Relaxed structures from a DFT study of N on O's site next to interstitial F in In2O3 (Ia-3)

They can include metastable forms, forms that only their symmetry keeps from distorting, and reference structures, such as a clean host or a free molecule. Many lattices were held, and may come from another functional. Learned potentials proposed many of the starting structures, and made any amorphous part.

A supercell with the defect (1 F, 64 In, 1 N and 95 O atoms, charge -1, net moment 1 μB), relaxed in HSE06:
161
Lattice="0 -10.157 -10.157 0 -10.157 10.157 -10.157 0 10.157" pbc="T T T"
In -2.189 -10.161 -7.621
In 0.001 -7.623 -7.256
O -0.964 -11.584 -6.422
O -1.417 -8.818 -6.045
In -2.53 -12.367 -5.077
O -1.411 -13.916 -4.108
O -3.647 -8.815 -4.113
O -4.113 -11.579 -3.737
O -1.351 -11.134 -3.665
O -0.941 -6.506 -3.735
In -0.013 -12.688 -2.88
In -2.21 -15.242 -2.54
In -2.887 -10.163 -2.546
In -2.17 -5.073 -2.532
In -5.086 -12.696 -2.197
O -3.747 -14.265 -1.424
O -6.432 -11.129 -1.429
O -1.346 -9.189 -1.443
O -0.995 -13.801 -1.334
O -4.105 -8.735 -1.348
O -0.96 -3.654 -1.339
O -1.404 -16.576 -0.977
O -3.671 -11.496 -0.974
O -1.419 -6.422 -0.973
In 0 -20.299 -0.012
In -0.02 -15.222 0.043
In -2.549 -13.036 -0.005
In -7.625 -12.348 -0.001
In -0.013 -10.16 -0.006
In -5.099 -10.149 -0.013
In -2.55 -7.959 -0.013
In -2.539 -2.882 0.004
O -3.652 -16.581 0.956
O -1.439 -11.497 0.965
O -6.516 -8.808 0.968
O -3.656 -6.419 0.967
O -1.416 -1.346 0.971
O -0.968 -18.896 1.346
O -4.111 -13.816 1.338
O -6.057 -11.573 1.334
O -1.014 -8.737 1.304
O -1.353 -14.254 1.433
O -8.819 -11.12 1.421
O -3.765 -9.188 1.41
O -6.415 -6.043 1.431
O -1.342 -4.108 1.421
O -4.103 -3.658 1.351
In 0.001 -12.692 2.197
In -5.082 -7.614 2.191
In -2.879 -15.247 2.53
In -7.278 -10.151 2.537
In -2.23 -10.162 2.527
In -2.866 -5.083 2.547
In -0.026 -7.625 2.84
In -5.089 -12.695 2.871
In -5.069 -2.539 2.89
O -6.412 -14.25 3.647
O -4.075 -16.661 3.716
O -1.334 -16.203 3.661
O -9.184 -13.851 3.75
O -1.018 -11.619 3.718
O -3.763 -11.137 3.653
O -8.812 -9.186 3.661
O -6.05 -8.731 3.734
O -4.109 -6.494 3.728
O -1.318 -6.059 3.662
O -6.417 -4.114 3.661
O -3.726 -0.965 3.665
O -3.641 -13.891 4.09
O -6.512 -11.492 4.101
O -1.514 -8.841 4.081
O -8.727 -6.423 4.133
O -3.653 -3.739 4.11
In -0.027 -10.206 5.042
In -5.089 -20.3 5.084
In -2.52 -17.425 5.081
In -10.088 -15.315 5.147
In -5.026 -15.205 5.07
In -7.619 -13.029 5.081
In -2.552 -12.361 5.084
In -10.153 -10.156 5.081
In -5.086 -10.161 5.08
In -7.619 -7.966 5.086
In -2.564 -7.289 5.067
In -10.147 -5.082 5.085
In -5.083 -5.084 5.082
In -7.609 -2.897 5.079
O -6.294 -16.576 5.993
O -1.416 -13.898 6.05
O -8.732 -11.464 6.036
O -3.679 -8.822 6.057
O -6.504 -6.427 6.051
O -6.048 -13.816 6.42
O -4.117 -11.584 6.423
O -9.186 -8.732 6.426
O -1.078 -6.534 6.423
O -6.047 -3.663 6.426
O -6.428 -19.327 6.523
O -3.661 -16.192 6.496
O -8.805 -14.154 6.523
O -1.358 -11.152 6.494
O -6.427 -9.189 6.503
O -3.772 -6.045 6.504
O -8.81 -4.133 6.509
F -8.685 -16.676 6.563
In -5.033 -17.751 7.271
In -5.083 -7.62 7.277
In -7.302 -15.265 7.598
In -7.966 -10.158 7.618
In -2.876 -10.155 7.615
In -7.271 -5.087 7.618
In -10.101 -17.735 7.919
In -5.087 -12.703 7.965
In -10.151 -7.618 7.965
O -3.725 -14.263 8.742
O -6.425 -11.123 8.74
O -1.337 -9.181 8.727
O -8.81 -6.052 8.732
O -6.046 -16.651 8.799
O -9.193 -11.574 8.807
O -4.103 -8.735 8.815
O -6.053 -6.505 8.817
O -9.194 -1.421 8.82
O -8.782 -16.106 8.929
O -8.736 -18.94 9.161
O -6.491 -13.884 9.19
O -3.656 -11.5 9.185
O -8.737 -8.816 9.192
O -6.506 -3.735 9.189
In -2.524 -7.961 10.144
In -7.629 -17.407 10.179
In -5.083 -15.231 10.152
In -7.623 -12.36 10.152
In -5.068 -10.155 10.152
In -7.621 -7.278 10.163
In -10.151 -5.075 10.151
In -5.08 -5.082 10.154
O -6.473 -8.808 11.118
O -8.734 -3.727 11.132
O -8.733 -13.879 11.162
O -6.047 -11.575 11.504
O -9.199 -6.488 11.463
O -9.196 -16.656 11.564
O -8.829 -11.14 11.55
O -3.73 -9.185 11.583
O -6.416 -6.05 11.575
In -5.079 -7.619 12.363
In -10.151 -2.551 12.365
In -7.966 -15.238 12.71
In -7.251 -10.161 12.685
In -7.954 -5.081 12.687
N -8.93 -9.289 13.653
O -9.186 -13.814 13.903
O -6.087 -8.71 13.922
O -8.689 -6.473 14.169
O -6.471 -11.512 14.273
In -7.608 -7.879 15.342
O -8.735 -11.565 16.21
O -9.234 -8.897 16.551
In -10.151 -12.706 17.425
In -7.979 -10.179 17.756
